Relaxed structures from a DFT study of SiF(CH3)3 adsorbed on Pt(111)

They can include metastable forms and reference structures, such as a clean host or a free molecule. Learned potentials proposed many of the starting structures, and made any amorphous part.

A slab (C3FH9Pt76Si), relaxed in rev-vdW-DF2 with the first 38 atoms held:
90
Lattice="12.1874 0 0 -6.0937 10.5546 0 0 0 25" pbc="T T F"
Pt 0 0 6
Pt 4.811 0.555 6
Pt 9.622 1.111 6
Pt 2.245 1.667 6
Pt 7.056 2.222 6
Pt -0.321 2.777 6
Pt 4.49 3.333 6
Pt 9.301 3.889 6
Pt 1.924 4.444 6
Pt 6.735 5 6
Pt -0.641 5.555 6
Pt 4.169 6.111 6
Pt -3.207 6.666 6
Pt 1.604 7.222 6
Pt 6.414 7.777 6
Pt -0.962 8.333 6
Pt 3.849 8.888 6
Pt -3.528 9.444 6
Pt 1.283 9.999 6
Pt 3.207 0.37 8.283
Pt 8.018 0.926 8.283
Pt 0.641 1.481 8.283
Pt 5.452 2.037 8.283
Pt 10.263 2.592 8.283
Pt 2.886 3.148 8.283
Pt 7.697 3.703 8.283
Pt 0.321 4.259 8.283
Pt 5.132 4.814 8.283
Pt -2.245 5.37 8.283
Pt 2.566 5.925 8.283
Pt 7.377 6.481 8.283
Pt 0 7.036 8.283
Pt 4.811 7.592 8.283
Pt -2.566 8.147 8.283
Pt 2.245 8.703 8.283
Pt -5.132 9.258 8.283
Pt -0.321 9.814 8.283
Pt 4.49 10.369 8.283
Pt 1.606 0.182 10.542
Pt 6.417 0.739 10.543
Pt 11.229 1.294 10.544
Pt 3.852 1.849 10.545
Pt 8.665 2.405 10.542
Pt 1.285 2.962 10.543
Pt 6.097 3.516 10.542
Pt -1.28 4.072 10.543
Pt 3.53 4.628 10.543
Pt 8.342 5.181 10.543
Pt 0.964 5.739 10.543
Pt 5.775 6.293 10.544
Pt -1.602 6.848 10.543
Pt 3.209 7.405 10.543
Pt -4.168 7.957 10.542
Pt 0.644 8.516 10.543
Pt 5.455 9.069 10.543
Pt -1.922 9.626 10.543
Pt 2.891 10.182 10.543
Pt 0.004 0.006 12.837
Pt 4.821 0.56 12.836
Pt 9.629 1.119 12.839
Pt 2.246 1.675 12.836
Pt 7.067 2.231 12.834
Pt -0.317 2.786 12.838
Pt 4.499 3.348 12.837
Pt 9.309 3.897 12.839
Pt 1.93 4.455 12.838
Pt 6.745 5.011 12.838
Pt -0.634 5.562 12.838
Pt 4.177 6.122 12.839
Pt -3.199 6.674 12.839
Pt 1.612 7.229 12.839
Pt 6.422 7.785 12.839
Pt -0.953 8.336 12.835
Pt 3.856 8.896 12.839
Pt -3.522 9.448 12.833
Pt 1.294 10.004 12.835
H 2.104 1.701 15.296
H 4.592 3.442 15.341
F 4.857 0.401 15.725
C 2.284 1.373 16.341
H 1.886 0.351 16.439
C 4.818 3.14 16.384
H 5.912 3.156 16.503
Si 4.106 1.451 16.733
H 1.697 2.038 16.994
H 4.386 3.908 17.046
C 4.48 0.866 18.465
H -1.992 10.401 18.626
H 5.563 0.863 18.656
H 4.007 1.523 19.211

A slab (C3FH9Pt76Si), relaxed in rev-vdW-DF2 with the first 38 atoms held:
90
Lattice="12.1874 0 0 -6.0937 10.5546 0 0 0 25" pbc="T T F"
Pt 0 0 6
Pt 4.811 0.555 6
Pt 9.622 1.111 6
Pt 2.245 1.667 6
Pt 7.056 2.222 6
Pt -0.321 2.777 6
Pt 4.49 3.333 6
Pt 9.301 3.889 6
Pt 1.924 4.444 6
Pt 6.735 5 6
Pt -0.641 5.555 6
Pt 4.169 6.111 6
Pt -3.207 6.666 6
Pt 1.604 7.222 6
Pt 6.414 7.777 6
Pt -0.962 8.333 6
Pt 3.849 8.888 6
Pt -3.528 9.444 6
Pt 1.283 9.999 6
Pt 3.207 0.37 8.283
Pt 8.018 0.926 8.283
Pt 0.641 1.481 8.283
Pt 5.452 2.037 8.283
Pt 10.263 2.592 8.283
Pt 2.886 3.148 8.283
Pt 7.697 3.703 8.283
Pt 0.321 4.259 8.283
Pt 5.132 4.814 8.283
Pt -2.245 5.37 8.283
Pt 2.566 5.925 8.283
Pt 7.377 6.481 8.283
Pt 0 7.036 8.283
Pt 4.811 7.592 8.283
Pt -2.566 8.147 8.283
Pt 2.245 8.703 8.283
Pt -5.132 9.258 8.283
Pt -0.321 9.814 8.283
Pt 4.49 10.369 8.283
Pt 1.608 0.182 10.543
Pt 6.418 0.738 10.545
Pt 11.229 1.293 10.542
Pt 3.852 1.849 10.543
Pt 8.662 2.404 10.545
Pt 1.287 2.959 10.543
Pt 6.096 3.516 10.542
Pt -1.279 4.07 10.543
Pt 3.53 4.627 10.543
Pt 8.341 5.182 10.543
Pt 0.964 5.736 10.543
Pt 5.775 6.294 10.543
Pt -1.601 6.847 10.543
Pt 3.209 7.404 10.543
Pt -4.167 7.959 10.544
Pt 0.644 8.514 10.542
Pt 5.456 9.071 10.543
Pt -1.921 9.625 10.543
Pt 2.889 10.182 10.545
Pt 0.012 0.004 12.836
Pt 4.814 0.561 12.836
Pt 9.636 1.119 12.839
Pt 2.252 1.673 12.838
Pt 7.06 2.234 12.84
Pt -0.31 2.787 12.836
Pt 4.494 3.34 12.836
Pt 9.311 3.9 12.836
Pt 1.933 4.45 12.838
Pt 6.744 5.01 12.836
Pt -0.632 5.563 12.839
Pt 4.178 6.116 12.838
Pt -3.199 6.673 12.839
Pt 1.613 7.224 12.836
Pt 6.424 7.784 12.839
Pt -0.957 8.337 12.836
Pt 3.861 8.89 12.836
Pt -3.52 9.449 12.839
Pt 1.289 10 12.84
H 9.81 1.151 15.247
H 6.935 2.366 15.244
H 1.226 9.823 15.244
C 9.784 1.152 16.36
C 6.944 2.344 16.357
C 1.237 9.843 16.357
H 10.439 0.336 16.701
H 10.213 2.109 16.694
H 5.9 2.237 16.688
H 7.323 3.32 16.698
H 1.851 8.993 16.691
H 0.202 9.684 16.694
Si 8.019 0.928 16.929
F 8.017 0.927 18.552

A slab (C3FH9Pt76Si), relaxed in rev-vdW-DF2 with the first 38 atoms held:
90
Lattice="12.1874 0 0 -6.0937 10.5546 0 0 0 25" pbc="T T F"
Pt 0 0 6
Pt 4.811 0.555 6
Pt 9.622 1.111 6
Pt 2.245 1.667 6
Pt 7.056 2.222 6
Pt -0.321 2.777 6
Pt 4.49 3.333 6
Pt 9.301 3.889 6
Pt 1.924 4.444 6
Pt 6.735 5 6
Pt -0.641 5.555 6
Pt 4.169 6.111 6
Pt -3.207 6.666 6
Pt 1.604 7.222 6
Pt 6.414 7.777 6
Pt -0.962 8.333 6
Pt 3.849 8.888 6
Pt -3.528 9.444 6
Pt 1.283 9.999 6
Pt 3.207 0.37 8.283
Pt 8.018 0.926 8.283
Pt 0.641 1.481 8.283
Pt 5.452 2.037 8.283
Pt 10.263 2.592 8.283
Pt 2.886 3.148 8.283
Pt 7.697 3.703 8.283
Pt 0.321 4.259 8.283
Pt 5.132 4.814 8.283
Pt -2.245 5.37 8.283
Pt 2.566 5.925 8.283
Pt 7.377 6.481 8.283
Pt 0 7.036 8.283
Pt 4.811 7.592 8.283
Pt -2.566 8.147 8.283
Pt 2.245 8.703 8.283
Pt -5.132 9.258 8.283
Pt -0.321 9.814 8.283
Pt 4.49 10.369 8.283
Pt 1.605 0.184 10.543
Pt 6.416 0.738 10.544
Pt 11.227 1.293 10.543
Pt 3.851 1.85 10.543
Pt 8.661 2.402 10.542
Pt 1.286 2.96 10.543
Pt 6.097 3.515 10.543
Pt -1.28 4.071 10.543
Pt 3.533 4.628 10.542
Pt 8.342 5.182 10.543
Pt 0.966 5.738 10.543
Pt 5.778 6.294 10.544
Pt -1.6 6.849 10.545
Pt 3.213 7.405 10.542
Pt -4.166 7.961 10.543
Pt 0.645 8.516 10.542
Pt 5.456 9.071 10.543
Pt -1.923 9.627 10.543
Pt 2.89 10.181 10.543
Pt 0.008 0.007 12.839
Pt 4.819 0.567 12.839
Pt 9.631 1.119 12.839
Pt 2.254 1.673 12.839
Pt 7.064 2.23 12.839
Pt -0.311 2.781 12.835
Pt 4.499 3.341 12.839
Pt 9.307 3.892 12.834
Pt 1.937 4.449 12.834
Pt 6.74 5.006 12.838
Pt -0.63 5.559 12.834
Pt 4.178 6.118 12.839
Pt -3.206 6.674 12.838
Pt 1.616 7.231 12.833
Pt 6.419 7.786 12.839
Pt -0.952 8.348 12.836
Pt 3.857 8.896 12.839
Pt -3.522 9.454 12.838
Pt 1.294 10.01 12.837
H -3.284 6.636 15.33
H -0.855 8.448 15.321
F -0.489 5.413 15.706
C -3.074 6.313 16.371
C -0.593 8.153 16.358
H 0.503 8.201 16.448
H 8.749 5.28 16.474
Si -1.248 6.446 16.727
H -3.668 6.959 17.036
H -1.029 8.91 17.029
C -0.817 5.88 18.451
H -1.16 4.85 18.626
H 0.271 5.909 18.614
H -1.29 6.527 19.206

A slab (C3FH9Pt76Si), relaxed in rev-vdW-DF2 with the first 38 atoms held:
90
Lattice="12.1874 0 0 -6.0937 10.5546 0 0 0 25" pbc="T T F"
Pt 0 0 6
Pt 4.811 0.555 6
Pt 9.622 1.111 6
Pt 2.245 1.667 6
Pt 7.056 2.222 6
Pt -0.321 2.777 6
Pt 4.49 3.333 6
Pt 9.301 3.889 6
Pt 1.924 4.444 6
Pt 6.735 5 6
Pt -0.641 5.555 6
Pt 4.169 6.111 6
Pt -3.207 6.666 6
Pt 1.604 7.222 6
Pt 6.414 7.777 6
Pt -0.962 8.333 6
Pt 3.849 8.888 6
Pt -3.528 9.444 6
Pt 1.283 9.999 6
Pt 3.207 0.37 8.283
Pt 8.018 0.926 8.283
Pt 0.641 1.481 8.283
Pt 5.452 2.037 8.283
Pt 10.263 2.592 8.283
Pt 2.886 3.148 8.283
Pt 7.697 3.703 8.283
Pt 0.321 4.259 8.283
Pt 5.132 4.814 8.283
Pt -2.245 5.37 8.283
Pt 2.566 5.925 8.283
Pt 7.377 6.481 8.283
Pt 0 7.036 8.283
Pt 4.811 7.592 8.283
Pt -2.566 8.147 8.283
Pt 2.245 8.703 8.283
Pt -5.132 9.258 8.283
Pt -0.321 9.814 8.283
Pt 4.49 10.369 8.283
Pt 1.606 0.182 10.543
Pt 6.418 0.737 10.543
Pt 11.227 1.294 10.542
Pt 3.851 1.848 10.544
Pt 8.662 2.404 10.543
Pt 1.285 2.96 10.543
Pt 6.096 3.514 10.542
Pt -1.28 4.071 10.543
Pt 3.531 4.625 10.543
Pt 8.342 5.182 10.543
Pt 0.966 5.738 10.543
Pt 5.776 6.292 10.543
Pt -1.6 6.848 10.543
Pt 3.211 7.403 10.543
Pt -4.166 7.959 10.547
Pt 0.646 8.515 10.542
Pt 5.456 9.07 10.543
Pt -1.921 9.626 10.543
Pt 2.89 10.182 10.543
Pt 0.006 0.009 12.835
Pt 4.822 0.565 12.836
Pt 9.63 1.116 12.838
Pt 2.253 1.677 12.837
Pt 7.065 2.228 12.838
Pt -0.312 2.783 12.838
Pt 4.499 3.34 12.838
Pt 9.311 3.89 12.837
Pt 1.933 4.45 12.838
Pt 6.742 5.002 12.835
Pt -0.629 5.559 12.837
Pt 4.174 6.115 12.837
Pt -3.194 6.667 12.84
Pt 1.612 7.227 12.838
Pt 6.416 7.782 12.84
Pt -0.95 8.339 12.835
Pt 3.852 8.895 12.837
Pt -3.517 9.457 12.839
Pt 1.291 10.006 12.838
H -3.103 6.509 15.246
H 6.229 7.771 15.246
H -3.435 9.613 15.244
C -3.121 6.526 16.359
C 6.253 7.781 16.359
C -3.441 9.59 16.357
H 8.663 5.559 16.692
H -2.077 6.607 16.698
H 5.8 6.838 16.701
H 5.618 8.617 16.689
H -2.401 9.724 16.689
H -4.032 10.454 16.696
Si -4.165 7.966 16.928
F -4.165 7.967 18.552

A slab (C3FH9Pt76Si), relaxed in rev-vdW-DF2 with the first 38 atoms held:
90
Lattice="12.1874 0 0 -6.0937 10.5546 0 0 0 25" pbc="T T F"
Pt 0 0 6
Pt 4.811 0.555 6
Pt 9.622 1.111 6
Pt 2.245 1.667 6
Pt 7.056 2.222 6
Pt -0.321 2.777 6
Pt 4.49 3.333 6
Pt 9.301 3.889 6
Pt 1.924 4.444 6
Pt 6.735 5 6
Pt -0.641 5.555 6
Pt 4.169 6.111 6
Pt -3.207 6.666 6
Pt 1.604 7.222 6
Pt 6.414 7.777 6
Pt -0.962 8.333 6
Pt 3.849 8.888 6
Pt -3.528 9.444 6
Pt 1.283 9.999 6
Pt 3.207 0.37 8.283
Pt 8.018 0.926 8.283
Pt 0.641 1.481 8.283
Pt 5.452 2.037 8.283
Pt 10.263 2.592 8.283
Pt 2.886 3.148 8.283
Pt 7.697 3.703 8.283
Pt 0.321 4.259 8.283
Pt 5.132 4.814 8.283
Pt -2.245 5.37 8.283
Pt 2.566 5.925 8.283
Pt 7.377 6.481 8.283
Pt 0 7.036 8.283
Pt 4.811 7.592 8.283
Pt -2.566 8.147 8.283
Pt 2.245 8.703 8.283
Pt -5.132 9.258 8.283
Pt -0.321 9.814 8.283
Pt 4.49 10.369 8.283
Pt 1.607 0.183 10.543
Pt 6.419 0.738 10.544
Pt 11.229 1.293 10.545
Pt 3.854 1.849 10.542
Pt 8.662 2.406 10.543
Pt 1.286 2.961 10.542
Pt 6.097 3.516 10.543
Pt -1.281 4.072 10.543
Pt 3.531 4.625 10.543
Pt 8.341 5.183 10.543
Pt 0.964 5.737 10.544
Pt 5.775 6.292 10.542
Pt -1.601 6.849 10.543
Pt 3.209 7.401 10.542
Pt -4.166 7.96 10.543
Pt 0.645 8.514 10.543
Pt 5.455 9.07 10.542
Pt -1.919 9.627 10.542
Pt 2.889 10.181 10.542
Pt 0.011 0.004 12.834
Pt 4.819 0.562 12.839
Pt 9.623 1.119 12.837
Pt 2.257 1.675 12.833
Pt 7.06 2.23 12.839
Pt -0.311 2.792 12.837
Pt 4.498 3.341 12.839
Pt 9.307 3.898 12.839
Pt 1.935 4.454 12.838
Pt 6.743 5.006 12.839
Pt -0.633 5.566 12.839
Pt 4.178 6.118 12.839
Pt -3.199 6.672 12.839
Pt 1.611 7.229 12.839
Pt 6.424 7.779 12.834
Pt -0.954 8.339 12.839
Pt 3.854 8.891 12.833
Pt -3.516 9.448 12.835
Pt 1.287 10.005 12.837
H 9.499 1.082 15.317
H -0.216 2.838 15.337
F 6.176 10.353 15.707
C 9.695 0.743 16.356
C 0.025 2.534 16.377
H 3.218 10.27 16.445
H 1.12 2.56 16.482
Si 11.52 0.838 16.728
H 9.108 1.391 17.025
H -0.405 3.296 17.046
C 11.922 0.25 18.453
H 0.821 0.254 18.628
H 5.46 9.781 18.616
H 11.455 0.902 19.208
